Relaxed structures: P63/mmc WSe2(0001) on Fd-3m Ge(100)

9 cells of WSe2(0001) on 5 of Ge(100), with [1-100] along [001]; the film is strained by −1.0% and −4.7% in the plane and +1.8% along its normal. The learned potential PET-MAD placed the film on the substrate, for up to three pairs of terminations. DFT then relaxed up to 6 Å on each side of the interface, with the rest of the substrate held and the rest of the film rigid, and the same atoms of each slab alone.

The interface (80 Ge, 10 H, 72 Se and 36 W atoms), relaxed in r2SCAN+rVV10:
198
Lattice="4.0008 4.0008 0 -12.0024 8.0016 0 0 0 61.44" pbc="T T F"
H -2.807 2.016 6.56
H -1.188 2.007 6.565
H 1.194 2.016 6.56
H -6.807 6.016 6.56
H -5.189 6.008 6.565
H -2.807 6.016 6.56
H -1.188 6.008 6.565
H -9.19 10.009 6.565
H -6.807 10.017 6.56
H -5.189 10.009 6.565
Ge 0.005 2.009 7.505
Ge -7.996 6.01 7.505
Ge -3.996 6.01 7.505
Ge 0.005 6.01 7.505
Ge -7.996 10.011 7.505
Ge 0.003 0.008 8.882
Ge -3.997 4.009 8.882
Ge 0.003 4.009 8.882
Ge -7.998 8.01 8.882
Ge -3.997 8.01 8.882
Ge -5.998 4.005 10.291
Ge -1.997 4.005 10.291
Ge 2.004 4.005 10.291
Ge -9.999 8.006 10.291
Ge -5.998 8.006 10.291
Ge -1.999 2.005 11.712
Ge 2.001 2.005 11.712
Ge -6 6.005 11.712
Ge -1.999 6.005 11.712
Ge -6 10.006 11.712
Ge 0 2 13.129
Ge -8.002 6.001 13.129
Ge -4.001 6.001 13.129
Ge 0 6.001 13.129
Ge -8.002 10.002 13.129
Ge 0 0 14.543
Ge -4.001 4.001 14.543
Ge 0 4.001 14.543
Ge -8.002 8.002 14.543
Ge -4.001 8.002 14.543
Ge -6.001 4.001 15.958
Ge -2 4.001 15.958
Ge 2 4.001 15.958
Ge -10.002 8.002 15.958
Ge -6.001 8.002 15.958
Ge -2 2 17.372
Ge 2 2 17.372
Ge -6.001 6.001 17.372
Ge -2 6.001 17.372
Ge -6.001 10.002 17.372
Ge 0 2 18.787
Ge -8.002 6.001 18.787
Ge -4.001 6.001 18.787
Ge 0 6.001 18.787
Ge -8.002 10.002 18.787
Ge 0 0 20.201
Ge -4.001 4.001 20.201
Ge 0 4.001 20.201
Ge -8.002 8.002 20.201
Ge -4.001 8.002 20.201
Ge -6.001 4.001 21.616
Ge -2 4.001 21.616
Ge 2 4.001 21.616
Ge -10.002 8.002 21.616
Ge -6.001 8.002 21.616
Ge -2 2 23.03
Ge 2 2 23.03
Ge -6.001 6.001 23.03
Ge -2 6.001 23.03
Ge -6.001 10.002 23.03
Ge 0.006 2.036 24.437
Ge -7.993 6.008 24.398
Ge -0.003 5.96 24.42
Ge -4.011 6.015 24.483
Ge -8.006 9.991 24.492
Ge -4.052 3.937 25.829
Ge -0.006 0.057 25.866
Ge -0.019 4.013 25.904
Ge -8.018 7.926 25.889
Ge -4.032 8.077 25.878
Ge -2.072 3.906 27.302
Ge -5.999 4.091 27.314
Ge 1.994 4.056 27.325
Ge -6.008 7.959 27.336
Ge -10.002 8.072 27.339
Ge -2.881 6.004 28.238
Ge -6.934 10.018 28.331
Ge -1.237 1.994 28.634
Ge -5.402 6.016 28.806
Ge -9.505 10.07 28.758
Se -2.662 2.077 31.385
Se 0.458 2.966 31.407
Se 3.562 3.851 31.417
Se -4.907 4.299 31.401
Se -1.788 5.2 31.378
Se -7.148 6.53 31.438
Se -4.019 7.433 31.418
Se -6.232 9.646 31.433
Se -9.334 8.718 31.454
W 0.877 1.186 33.124
W -1.345 3.408 33.089
W 1.768 4.295 33.104
W -6.68 4.744 33.118
W -3.575 5.624 33.089
W -0.465 6.512 33.098
W -5.81 7.839 33.125
W -8.026 10.068 33.13
W -8.917 6.947 33.175
Se -2.671 2.09 34.792
Se 0.433 2.984 34.807
Se 3.543 3.866 34.822
Se -4.886 4.297 34.803
Se -1.787 5.191 34.791
Se -7.11 6.512 34.846
Se -4.003 7.404 34.809
Se -9.353 8.755 34.847
Se -6.248 9.617 34.845
Se -0.848 1.688 38.208
Se 2.264 2.577 38.208
Se -3.071 3.911 38.208
Se 0.041 4.8 38.208
Se -5.294 6.134 38.208
Se -2.182 7.023 38.208
Se -10.628 7.467 38.208
Se -7.516 8.356 38.208
Se -4.404 9.245 38.208
W 0.94 1.254 39.911
W -1.283 3.476 39.911
W 1.829 4.365 39.911
W -6.617 4.81 39.911
W -3.505 5.699 39.911
W -0.394 6.588 39.911
W -8.84 7.033 39.911
W -5.728 7.922 39.911
W -7.951 10.144 39.911
Se -0.847 1.689 41.613
Se 2.264 2.578 41.613
Se -3.07 3.912 41.613
Se 0.042 4.801 41.613
Se -5.293 6.134 41.613
Se -2.181 7.023 41.613
Se -10.627 7.468 41.613
Se -7.515 8.357 41.613
Se -4.404 9.246 41.613
Se 0.936 1.239 44.872
Se -1.287 3.462 44.872
Se 1.825 4.351 44.872
Se -6.621 4.796 44.872
Se -3.509 5.685 44.872
Se -0.398 6.574 44.872
Se -8.844 7.018 44.872
Se -5.732 7.907 44.872
Se -7.955 10.13 44.872
W -0.852 1.675 46.573
W 2.259 2.564 46.573
W -3.075 3.897 46.573
W 0.037 4.786 46.573
W -5.298 6.12 46.573
W -2.186 7.009 46.573
W -10.632 7.454 46.573
W -7.52 8.343 46.573
W -4.409 9.232 46.573
Se 0.936 1.239 48.274
Se -1.286 3.462 48.274
Se 1.826 4.351 48.274
Se -6.621 4.795 48.274
Se -3.509 5.684 48.274
Se -0.397 6.573 48.274
Se -8.843 7.018 48.274
Se -5.732 7.907 48.274
Se -7.954 10.13 48.274
Se -0.842 1.681 51.605
Se 2.269 2.57 51.605
Se -3.065 3.904 51.605
Se 0.047 4.793 51.605
Se -5.288 6.126 51.605
Se -2.176 7.015 51.605
Se -10.622 7.46 51.605
Se -7.51 8.349 51.605
Se -4.399 9.238 51.605
W 0.947 1.248 53.303
W -1.276 3.471 53.303
W 1.836 4.36 53.303
W -6.61 4.804 53.303
W -3.498 5.693 53.303
W -0.386 6.582 53.303
W -8.833 7.027 53.303
W -5.721 7.916 53.303
W -7.943 10.139 53.303
Se -0.837 1.683 55.006
Se 2.275 2.572 55.006
Se -3.06 3.906 55.006
Se 0.052 4.795 55.006
Se -5.282 6.129 55.006
Se -2.171 7.018 55.006
Se -10.617 7.462 55.006
Se -7.505 8.351 55.006
Se -4.393 9.24 55.006

The strained slab of P63/mmc WSe2(0001) alone (72 Se and 36 W atoms), relaxed in r2SCAN+rVV10:
108
Lattice="4.0008 4.0008 0 -12.0024 8.0016 0 0 0 38.4" pbc="T T F"
Se -2.724 2.092 7.421
Se 0.388 2.981 7.421
Se 3.499 3.87 7.421
Se -4.947 4.315 7.421
Se -1.835 5.204 7.421
Se -7.169 6.538 7.421
Se -4.058 7.427 7.421
Se -9.392 8.76 7.421
Se -6.28 9.649 7.421
W 0.823 1.193 9.12
W -1.4 3.416 9.12
W 1.712 4.305 9.12
W -6.734 4.75 9.12
W -3.623 5.638 9.12
W -0.511 6.528 9.12
W -8.957 6.972 9.12
W -5.845 7.861 9.12
W -8.068 10.084 9.12
Se -2.723 2.092 10.818
Se 0.388 2.981 10.818
Se 3.5 3.87 10.818
Se -4.946 4.315 10.818
Se -1.834 5.204 10.818
Se -7.169 6.537 10.818
Se -4.057 7.426 10.818
Se -9.392 8.76 10.818
Se -6.28 9.649 10.818
Se -0.909 1.663 14.117
Se 2.203 2.552 14.117
Se -3.131 3.885 14.117
Se -0.02 4.774 14.117
Se -5.354 6.108 14.117
Se -2.242 6.997 14.117
Se -10.689 7.442 14.117
Se -7.577 8.331 14.117
Se -4.465 9.22 14.117
W 0.879 1.228 15.819
W -1.343 3.451 15.819
W 1.768 4.34 15.819
W -6.678 4.784 15.819
W -3.566 5.673 15.819
W -0.454 6.562 15.819
W -8.9 7.007 15.819
W -5.789 7.896 15.819
W -8.011 10.119 15.819
Se -0.908 1.663 17.522
Se 2.204 2.552 17.522
Se -3.131 3.886 17.522
Se -0.019 4.775 17.522
Se -5.353 6.109 17.522
Se -2.242 6.998 17.522
Se -10.688 7.442 17.522
Se -7.576 8.332 17.522
Se -4.464 9.221 17.522
Se 0.875 1.214 20.78
Se -1.347 3.436 20.78
Se 1.765 4.325 20.78
Se -6.682 4.77 20.78
Se -3.57 5.659 20.78
Se -0.458 6.548 20.78
Se -8.904 6.993 20.78
Se -5.793 7.882 20.78
Se -8.015 10.104 20.78
W -0.913 1.649 22.482
W 2.199 2.538 22.482
W -3.136 3.872 22.482
W -0.024 4.761 22.482
W -5.358 6.094 22.482
W -2.247 6.983 22.482
W -10.693 7.428 22.482
W -7.581 8.317 22.482
W -4.469 9.206 22.482
Se 0.876 1.213 24.183
Se -1.347 3.436 24.183
Se 1.765 4.325 24.183
Se -6.681 4.769 24.183
Se -3.569 5.658 24.183
Se -0.458 6.548 24.183
Se -8.904 6.992 24.183
Se -5.792 7.881 24.183
Se -8.015 10.104 24.183
Se -0.903 1.655 27.514
Se 2.209 2.544 27.514
Se -3.126 3.878 27.514
Se -0.014 4.767 27.514
Se -5.348 6.101 27.514
Se -2.237 6.99 27.514
Se -10.683 7.434 27.514
Se -7.571 8.323 27.514
Se -4.459 9.212 27.514
W 0.887 1.222 29.212
W -1.336 3.445 29.212
W 1.776 4.334 29.212
W -6.67 4.779 29.212
W -3.559 5.668 29.212
W -0.447 6.557 29.212
W -8.893 7.001 29.212
W -5.781 7.89 29.212
W -8.004 10.113 29.212
Se -0.898 1.658 30.915
Se 2.214 2.547 30.915
Se -3.12 3.88 30.915
Se -0.009 4.769 30.915
Se -5.343 6.103 30.915
Se -2.231 6.992 30.915
Se -10.677 7.437 30.915
Se -7.566 8.326 30.915
Se -4.454 9.215 30.915
